Relaxed structures: P42/n Nb3Si(100) on R-3m PtCoO2(0001)

2 cells of Nb3Si(100) on 15 of PtCoO2(0001), with [001] along [52-70]; the film is strained by +0.7% and −3.5% in the plane and +1.5% along its normal. The learned potential PET-MAD placed the film on the substrate, for up to three pairs of terminations. DFT then relaxed up to 6 Å on each side of the interface, with the rest of the substrate held and the rest of the film rigid, and the same atoms of each slab alone.

The strained slab of P42/n Nb3Si(100) alone (72 Nb and 24 Si atoms), relaxed in r2SCAN+rVV10:
96
Lattice="-2.8154 9.7527 0 -9.8537 -2.4382 0 0 0 28" pbc="T T F"
Nb -2.414 0.628 6.715
Nb -3.821 5.504 6.715
Si -3.349 3.022 6.999
Si -4.757 7.898 6.999
Nb -9.812 0.013 7.508
Nb -5.975 3.582 7.491
Nb -11.219 4.89 7.509
Nb -7.383 8.458 7.491
Si -7.668 1.625 7.888
Si -9.075 6.501 7.888
Nb -1.575 4.704 8.053
Nb -2.983 9.581 8.053
Nb -4.817 1.246 8.258
Nb -6.225 6.122 8.258
Nb -7.225 -0.844 8.603
Nb -8.632 4.033 8.603
Nb -1.952 2.027 9.242
Nb -3.36 6.904 9.242
Nb -4.271 4.006 9.382
Nb -5.679 8.882 9.382
Si -9.36 -1.078 9.962
Nb -9.428 1.495 10.046
Si -10.768 3.798 9.962
Nb -10.836 6.372 10.046
Si -5.285 -0.26 10.324
Nb -6.601 2.028 10.318
Si -6.692 4.617 10.324
Nb -8.009 6.904 10.319
Nb -2.505 4.518 11.126
Nb -3.913 9.394 11.126
Nb -3.624 1.581 11.193
Nb -5.032 6.458 11.193
Nb -7.408 -0.863 11.677
Nb -8.816 4.013 11.678
Nb -0.664 2.265 12.167
Nb -2.072 7.141 12.167
Si -8.212 1.514 12.347
Si -9.62 6.39 12.347
Nb -5.349 3.704 12.409
Nb -6.757 8.581 12.409
Nb -5.751 0.875 13.188
Nb -7.159 5.752 13.188
Si -2.887 3.07 13.251
Si -4.295 7.946 13.251
Nb -10.437 2.314 13.432
Nb -11.845 7.19 13.432
Nb -2.239 0.591 13.889
Nb -3.646 5.467 13.889
Nb -7.502 2.97 14.412
Nb -8.91 7.846 14.412
Nb -8.573 0.089 14.497
Nb -9.981 4.965 14.497
Si -4.37 -0.141 15.117
Si -5.777 4.736 15.117
Nb -4.498 2.483 15.253
Nb -5.906 7.359 15.253
Nb -1.644 3.139 15.526
Nb -3.051 8.015 15.526
Si -0.307 0.829 15.675
Si -1.715 5.706 15.675
Nb -6.671 0.565 16.274
Nb -8.079 5.441 16.274
Nb -9.158 2.564 16.43
Nb -10.565 7.44 16.43
Nb -2.538 0.531 16.876
Nb -3.946 5.407 16.876
Nb -6.227 3.395 17.363
Nb -7.635 8.271 17.363
Si -3.383 2.957 17.492
Si -4.79 7.833 17.492
Nb -9.545 -0.052 17.599
Nb -10.953 4.824 17.599
Si -7.676 1.618 18.427
Nb -1.561 4.667 18.351
Si -9.084 6.494 18.427
Nb -2.968 9.544 18.351
Nb -4.891 1.184 18.576
Nb -6.298 6.061 18.576
Nb -7.178 -0.832 19.116
Nb -8.586 4.045 19.116
Nb -1.973 2.022 19.52
Nb -3.381 6.898 19.52
Nb -4.415 4.012 19.642
Nb -5.823 8.888 19.642
Nb -9.501 1.563 20.225
Nb -10.909 6.439 20.225
Si -9.393 -1.012 20.37
Si -10.8 3.865 20.37
Nb -6.491 1.937 20.663
Nb -7.899 6.813 20.663
Si -5.351 -0.36 20.874
Si -6.759 4.517 20.874
Nb -2.539 4.475 21.173
Nb -3.946 9.352 21.173
Nb -3.725 1.576 21.266
Nb -5.133 6.453 21.266
